Relaxed structures from a DFT study of the aqueous cleavage of the Si-O bond of Si(OH)2F-OSi(OH)3 (a cluster model of SiO2) by F⁻ with NH4⁺; 3 further explicit waters, its parts already together

They can include metastable forms and fragments. Learned potentials proposed many of the starting structures.

The reactants' complex (2 F, 15 H, 1 N, 9 O and 2 Si atoms, singlet), relaxed in B3LYP-D4 in a continuum of water:
29
pbc="F F F"
O -0.084 3.183 -0.419
Si 1.209 2.342 0.087
O 2.228 3.478 0.67
O 1.946 1.5 -1.097
O 0.802 1.296 1.283
Si -0.313 0.387 2.017
O -1.789 0.526 1.366
O 0.183 -1.155 2.109
F -0.478 0.933 3.52
F -1.781 -0.558 -0.973
N -1.546 -2.829 0.443
O 2.083 -1.925 0.483
O 0.74 -0.851 -1.642
O -1.811 1.886 -1.994
H -0.734 2.723 -1.021
H 3.047 3.193 1.101
H 1.538 0.634 -1.362
H -1.881 0.151 0.443
H 2.917 -1.439 0.569
H -2.427 -3.204 0.81
H -1.035 -3.576 -0.039
H -1.733 -2.031 -0.216
H -0.968 -2.458 1.22
H 1.669 -1.588 -0.35
H 0.982 -1.435 1.561
H -0.229 -0.758 -1.438
H 0.796 -1.215 -2.538
H -1.502 1.846 -2.911
H -1.828 0.946 -1.682

The products' complex (2 F, 15 H, 1 N, 9 O and 2 Si atoms, singlet), relaxed in B3LYP-D4 in a continuum of water:
29
pbc="F F F"
O -0.059 -2.8 -2.715
Si -0.478 -1.509 -1.794
O -2.08 -1.244 -1.956
O -0.09 -1.767 -0.231
O 0.411 -0.277 -2.421
Si 2.501 0.708 0.303
O 2.78 0.222 -1.221
O 1.157 0.222 0.966
F 2.624 2.322 0.338
F 3.808 0.261 1.139
N 0.781 -0.778 3.405
O -0.542 2.165 -2.057
O -1.006 1.714 0.599
O -3.189 0.194 0.023
H -0.375 -3.677 -2.45
H -2.53 -0.737 -1.225
H 1.14 -1.739 3.444
H 1.973 0.005 -1.757
H 0.388 -1.031 0.254
H 0.022 0.646 -2.358
H 0.96 -0.358 2.435
H -0.227 -0.793 3.6
H 1.25 -0.219 4.126
H -1.381 2.342 -2.51
H -0.77 2.113 -1.095
H -0.188 1.175 0.804
H -1.02 2.442 1.238
H -2.433 0.753 0.331
H -3.428 -0.355 0.786

An intermediate (2 F, 15 H, 1 N, 9 O and 2 Si atoms, singlet), relaxed in B3LYP-D4 in a continuum of water:
29
pbc="F F F"
O 2.897 0.609 -0.593
Si 1.684 -0.327 -0.031
O 2.35 -1.425 0.975
O 0.928 -1.162 -1.234
O 0.599 0.59 0.748
Si -0.956 1.104 0.95
O -1.227 2.503 1.803
O -2.186 0.194 0.264
F -1.136 0.198 2.393
F -0.85 2.058 -0.565
N -1.278 -2.511 0.062
O 1.699 2.966 -1.275
O 0.199 -2.194 2.522
O -0.506 0.489 -2.838
H 2.596 1.5 -0.905
H 1.712 -1.819 1.616
H 0.433 -0.615 -1.9
H -1.214 3.305 1.261
H 0.226 -2.658 3.372
H -1.849 -3.304 -0.247
H -0.508 -2.32 -0.606
H -1.846 -1.642 0.131
H -0.858 -2.7 0.991
H 0.77 2.745 -1.055
H 1.687 3.177 -2.221
H -2.439 0.47 -0.629
H -0.26 -1.343 2.689
H 0.025 0.939 -3.513
H -0.694 1.174 -2.165
